Computed properties of Pd2AgS4 (P2/m)

Pd2AgS4 was built from Pt2AgS4 (P2/m; itself a constructed crystal) by replacing Pt by Pd.

The geometry is from r2SCAN (VASP, 450 eV cutoff) under symmetry constraints. Single-point runs followed with the hybrid HSE06 (VASP). Values from PBEsol (VASP) and the machine-learned potential MACE-MPA-0 follow a separate relaxation.

Computing times, on virtual CPUs of a shared Intel Xeon server
Method | k-points | One run
r2SCAN (VASP) | 6×5×5 | not given
r2SCAN (GPAW) | 6×5×5 | 17 min on 8 CPUs
PBEsol (VASP) | 6×5×5 | not given
TPSS (VASP) | 6×5×5 | not given
r2SCANh (VASP) | 3×3×3 | not given
HSE06 (VASP) | 3×3×3 | not given
MACE-MPA-0 | n/a | under 1 s on 1 CPU
PBEsol+DMFT (w2dynamics) | 6×6×6 | not given
One run is the wall time to compute the 14-atom cell from scratch, at fixed geometry with those k-points, plus any analysis of its bands, orbitals and charges, which differs between methods. DMFT's k-points and times are for primitive cells, which can have fewer atoms, and one run covers its bands and all the iterations of its loop.

The formation energy's elemental references include the S8 molecule.

Property | Method and value
Band gap (eV) | r2SCAN gives 0.09, HSE06 gives 0.65, PBEsol gives 0.00
Formation energy (eV/atom) | r2SCAN gives −0.283, PBEsol gives −0.261, MACE-MPA-0 gives −0.157
Volume per atom (Å³) | r2SCAN gives 19.31, PBEsol gives 18.70, MACE-MPA-0 gives 19.72
Bulk modulus (GPa) | MACE-MPA-0 gives 71

Dynamical mean-field theory (PBEsol+DMFT in w2dynamics; U = 5.1 eV and J = 0.7 eV on Pd d; a static U of 3 eV on S p) describes the paramagnet at 600 K. Such results depend on U and J, and a gap is typically 0.6 eV off. The paramagnet is an insulator, whose states are 12% Pd d just below the gap and 31% just above. It has a gap of about 0.3 eV and no large unscreened d moment.

At 0 K, MACE-MPA-0 finds no imaginary vibration in a supercell of 56 atoms.

The crystal is monoclinic (P2/m). Its primitive cell in POSCAR format:
Pd2AgS4
1.0
6.2708 0 -0.0805
0 7.1674 0
-3.0361 0 6.0538
S Ag Pd
8 2 4
Direct
0.2531 0 0.7848
0.7469 0 0.2152
0.2284 0.5 0.7927
0.7716 0.5 0.2073
0.2983 0.2784 0.2248
0.7017 0.7216 0.7752
0.7017 0.2784 0.7752
0.2983 0.7216 0.2248
0.2165 0 0.4029
0.7835 0 0.5971
0 0.5 0
0.5 0.5 0.5
0.5 0.2553 0
0.5 0.7447 0

Ag has 4 S at 2.49 to 2.62 Å.